Relaxed structures from a DFT study of interstitial H in amorphous In-Ga oxide (In:Ga = 1:5)

They can include metastable forms and reference structures, such as a clean host or a free molecule. Learned potentials proposed many of the starting structures, and made any amorphous part.

A periodic cell (Ga60HIn12O108, charge -1), relaxed in HSE06:
181
Lattice="12.9771 0 0 0 12.9771 0 0 0 12.9771" pbc="T T T"
O 4.176 4.369 0.017
Ga 7.963 1.978 0.054
O 12.022 2.361 0.094
O 6.474 3.127 0.133
O 11.26 5.309 0.07
Ga 11.463 7.247 0.139
Ga 2.635 8.184 0.103
Ga 8.344 9.296 0.134
Ga 12.856 4.062 0.205
O 12.413 9.953 0.215
In 10.889 11.325 0.475
O 1.574 3.144 0.607
Ga 5.005 5.887 0.619
O 8.413 5.661 0.705
O 2.196 12.621 0.673
O 9.511 2.75 0.842
Ga 2.498 4.86 0.829
O 3.306 6.638 0.83
O 9.975 8.076 0.863
O 5.066 12.176 0.874
O 4.025 1.663 1.139
Ga 9.86 4.561 1.096
In 7.36 12.035 1.181
O 7.482 8.122 1.364
Ga 11.03 1.676 1.5
O 1.947 9.239 1.509
O 8.991 10.58 1.507
Ga 5.629 2.397 1.628
O 4.773 9.442 1.633
O 12.544 7.559 1.683
O 7.1 1.183 1.797
Ga 2.514 2.381 1.948
O 10.844 12.864 1.932
Ga 8.966 7.001 1.998
Ga 0.038 9.467 2.004
O 12.755 4.547 2.102
O 5.646 6.324 2.26
Ga 5.952 8.209 2.304
Ga 1.839 12.423 2.435
O 3.141 4.077 2.475
H 12.455 3.73 2.618
O 0.352 11.452 2.55
Ga 3.269 9.696 2.67
Ga 4.916 12.298 2.73
O 9.884 5.453 2.756
Ga 12.825 6.205 2.922
O 11.29 10.186 2.911
O 11.855 2.371 2.955
O 6.222 3.508 2.953
O 6.547 11.475 3.033
Ga 9.519 9.755 3.123
O 1.88 1.155 3.216
O 1.724 6.297 3.174
O 3.292 11.478 3.15
Ga 11.734 12.002 3.455
O 9.067 8.014 3.597
O 5.036 0.839 3.701
O 9.156 2.723 3.733
Ga 5.914 5.138 3.691
In 7.285 1.912 3.919
O 0.692 8.887 3.991
Ga 2.697 4.937 4.096
O 6.231 8.44 4.077
O 3.534 8.602 4.11
Ga 10.76 2.034 4.365
Ga 1.981 7.633 4.426
O 7.466 5.79 4.516
O 12.254 6.06 4.649
O 8.851 10.63 4.616
O 10.823 0.236 4.663
O 1.58 3.623 4.706
In 9.346 4.683 4.705
O 4.439 5.203 4.753
Ga 7.695 7.609 4.825
Ga 7.196 11.453 4.774
Ga 1.66 1.816 4.987
O 7.563 0.265 5.165
O 12.5 11.56 5.16
Ga 12.838 9.803 5.331
Ga 4.918 9.01 5.386
Ga 4.812 1.064 5.5
O 5.92 2.514 5.539
O 11.001 3.425 5.608
O 5.788 10.655 5.625
O 2.314 6.373 5.721
O 11.283 8.863 5.862
O 3.041 1.258 6.046
O 0.154 1.703 5.998
Ga 11.55 7.036 6.043
In 0.004 4.2 6.097
O 8.462 3.456 6.23
O 10.067 5.976 6.406
O 8.055 8.408 6.392
Ga 11.373 12.592 6.382
O 3.604 9.889 6.534
O 5.409 7.653 6.578
In 9.345 9.929 6.587
In 4.288 5.957 6.744
Ga 8.195 0.47 6.908
O 0.808 9.781 6.948
O 9.953 1.011 7.034
Ga 6.812 3.186 6.972
O 5.001 12.938 6.957
Ga 10.038 2.863 7.223
O 8.013 11.663 7.22
Ga 4.735 11.159 7.268
O 10.764 11.101 7.361
O 12.726 7.016 7.459
Ga 1.381 5.959 7.572
O 5.829 4.566 7.683
Ga 2.403 9.198 7.69
Ga 3.36 0.74 7.922
Ga 0.136 1.573 7.854
O 3.086 4.776 7.926
O 12.415 12.859 7.944
O 7.3 1.68 8.019
O 2.509 7.407 8.086
In 6.821 8.295 8.115
O 11.821 2.907 8.177
Ga 9.646 5.784 8.209
In 12.109 9.678 8.168
O 8.087 6.599 8.534
O 5.795 10.24 8.483
O 1.816 1.725 8.574
O 9.229 3.906 8.615
O 3.3 11.997 8.633
O 4.544 1.931 8.704
O 10.728 8.172 8.76
Ga 7.354 11.105 8.842
Ga 4.024 3.666 9.034
O 8.397 9.616 8.982
In 6.685 5.4 9.425
O 11.109 5.566 9.397
Ga 12.199 7.095 9.405
O 5.673 7.233 9.515
O 2.925 9.442 9.481
O 0.874 6.061 9.635
O 0.345 8.662 9.581
Ga 11.846 3.907 9.739
Ga 11.827 12.448 9.675
In 6.291 1.332 9.853
Ga 2.027 7.776 9.986
O 11.72 10.653 10.072
O 7.385 12.423 10.096
O 5.521 3.871 10.234
Ga 2.915 11.113 10.239
O 12.827 1.016 10.26
Ga 1.575 2.112 10.421
Ga 8.969 3.462 10.417
In 9.848 9.03 10.434
O 10.318 0.247 10.481
O 2.895 3.542 10.563
O 0.378 3.606 10.748
O 3.19 6.5 10.81
O 10.67 3.037 10.879
Ga 1.802 5.053 10.897
O 8.173 5.065 10.898
Ga 4.766 7.426 11.049
O 7.917 2.126 11.057
O 1.228 11.128 11.098
Ga 8.865 12.364 11.205
O 11.588 7.967 11.402
Ga 0.037 9.549 11.353
O 2.258 0.787 11.477
Ga 11.511 1.44 11.516
O 5.022 1.365 11.559
O 8.369 8.094 11.627
O 4.066 11.548 11.627
O 1.417 8.309 11.778
O 9.495 10.671 11.847
Ga 5.024 3.194 11.879
Ga 7.87 6.405 12.122
O 4.217 8.813 12.14
O 5.979 6.499 12.182
Ga 0.987 12.586 12.216
O 12.138 12.764 12.45
Ga 3.832 0.263 12.607
O 1.128 5.402 12.618
O 8.552 0.176 12.834
Ga 5.022 10.42 12.826
O 6.862 10.465 12.78

A periodic cell (Ga60In12O108), relaxed in r2SCAN:
180
Lattice="12.9771 0 0 0 12.9771 0 0 0 12.9771" pbc="T T T"
Ga 7.926 2.017 0.02
O 6.438 3.214 0.031
O 4.06 4.373 0.03
O 12.012 2.382 0.072
Ga 2.609 8.232 0.136
Ga 8.315 9.308 0.148
O 12.376 10.003 0.189
Ga 12.84 4.061 0.269
O 11.249 5.288 0.275
Ga 11.443 7.212 0.268
O 1.604 3.058 0.385
In 10.835 11.37 0.481
Ga 4.866 5.885 0.626
O 2.151 12.732 0.657
O 9.478 2.749 0.822
O 8.367 5.665 0.763
O 3.163 6.641 0.847
Ga 2.246 4.909 0.882
O 9.964 8.092 0.924
O 5.054 12.184 0.856
O 4.029 1.635 1.13
In 7.337 12.076 1.137
Ga 9.783 4.528 1.194
O 7.464 8.142 1.39
Ga 11.031 1.702 1.484
Ga 5.585 2.521 1.514
O 1.933 9.333 1.511
O 8.966 10.602 1.511
O 4.738 9.481 1.638
O 7.024 1.236 1.704
O 12.601 7.651 1.699
Ga 2.47 2.378 1.808
O 0.487 4.751 1.903
Ga 8.93 7.01 2.039
Ga 0.033 9.549 1.986
O 10.828 12.887 1.959
O 5.549 6.38 2.248
Ga 5.915 8.243 2.303
O 3.13 4.027 2.44
Ga 1.814 12.481 2.421
O 0.34 11.485 2.556
Ga 3.245 9.759 2.697
Ga 4.897 12.352 2.694
O 9.803 5.457 2.819
Ga 0.064 6.24 2.815
O 6.17 3.565 2.897
O 11.288 10.19 2.916
O 11.732 2.474 2.951
O 6.532 11.513 3.006
Ga 9.511 9.769 3.117
O 1.848 1.23 3.18
O 3.271 11.552 3.153
O 1.877 6.427 3.317
Ga 11.712 12.006 3.467
Ga 5.899 5.19 3.643
O 9.095 8.033 3.636
O 5.058 0.859 3.712
O 8.993 2.732 3.706
In 7.138 1.901 3.859
Ga 2.761 4.937 3.999
O 6.264 8.515 4.066
O 3.601 8.685 4.134
O 0.786 8.944 4.054
Ga 10.587 2 4.268
O 12.218 5.901 4.43
O 7.403 5.843 4.532
Ga 2.08 7.73 4.574
O 8.862 10.664 4.626
O 10.771 0.224 4.671
In 9.226 4.684 4.71
O 4.437 5.248 4.731
Ga 7.202 11.5 4.72
Ga 7.697 7.655 4.832
Ga 1.719 1.868 4.942
O 1.712 3.734 4.906
O 7.534 0.299 5.175
O 12.465 11.55 5.181
Ga 4.971 9.069 5.393
Ga 12.947 9.83 5.409
Ga 4.809 1.051 5.508
O 5.829 2.567 5.531
O 10.842 3.389 5.543
In 12.773 4.113 5.622
O 5.87 10.684 5.673
O 0.165 1.869 5.909
O 2.366 6.518 5.904
Ga 11.673 6.833 5.941
O 3.023 1.181 6.007
O 11.608 8.652 6.092
O 8.381 3.507 6.263
O 10.109 5.976 6.41
O 8.083 8.402 6.42
Ga 11.307 12.587 6.38
O 5.442 7.693 6.574
O 3.65 9.952 6.551
In 4.341 5.979 6.703
In 9.203 10.036 6.661
Ga 8.154 0.524 6.92
Ga 6.732 3.199 6.968
O 12.874 5.747 7.002
O 5.053 12.975 6.985
O 9.92 1.046 7.05
O 0.851 9.849 7.063
Ga 9.972 2.912 7.23
O 10.778 11.047 7.338
Ga 4.804 11.2 7.286
O 7.995 11.732 7.309
O 5.732 4.584 7.707
Ga 1.58 6.076 7.7
Ga 0.131 1.621 7.766
Ga 2.474 9.36 7.779
Ga 3.361 0.761 7.901
O 3.025 4.829 7.915
O 12.389 12.914 7.887
O 7.285 1.741 8.034
O 11.867 3.004 8.017
In 6.816 8.3 8.137
O 2.517 7.57 8.204
In 12.063 9.573 8.173
Ga 9.764 5.945 8.255
O 1.812 1.742 8.494
O 8.118 6.632 8.536
O 5.803 10.242 8.533
O 4.544 1.98 8.633
O 9.266 3.989 8.628
O 3.303 12.029 8.622
O 10.773 7.968 8.83
Ga 7.341 11.133 8.926
Ga 4.095 3.725 8.964
O 8.44 9.646 8.958
In 6.76 5.399 9.436
O 11.149 5.549 9.505
O 5.676 7.212 9.521
Ga 11.893 3.881 9.641
O 0.873 6.122 9.604
O 0.281 8.627 9.637
O 2.906 9.55 9.58
Ga 11.841 12.447 9.633
In 6.295 1.412 9.874
Ga 12.162 7.056 9.905
Ga 2.031 7.873 10.066
O 11.692 10.635 10.056
O 5.588 3.856 10.198
O 7.352 12.457 10.156
O 12.854 0.98 10.262
Ga 1.639 2.104 10.349
Ga 2.899 11.246 10.267
O 10.323 0.245 10.425
Ga 9.024 3.503 10.424
O 3.014 3.541 10.541
O 0.497 3.588 10.486
In 9.814 9.01 10.452
O 10.737 3.029 10.814
Ga 1.84 5.029 10.832
O 3.173 6.528 10.809
O 8.223 5.095 10.94
O 7.981 2.137 11.041
Ga 4.766 7.423 11.059
O 1.187 11.223 11.084
Ga 8.879 12.395 11.198
O 2.315 0.749 11.37
Ga 0.058 9.689 11.374
O 5.009 1.408 11.545
Ga 11.507 1.439 11.493
O 11.522 7.867 11.5
O 4.068 11.576 11.643
O 8.33 8.088 11.65
Ga 4.884 3.261 11.815
O 1.377 8.387 11.817
O 9.473 10.668 11.835
Ga 7.817 6.396 12.181
O 5.926 6.483 12.218
O 4.198 8.807 12.158
Ga 0.951 12.701 12.191
O 1.025 5.385 12.433
O 12.099 12.802 12.464
Ga 3.848 0.293 12.598
O 8.602 0.199 12.838
Ga 5.001 10.422 12.831
O 6.843 10.469 12.764
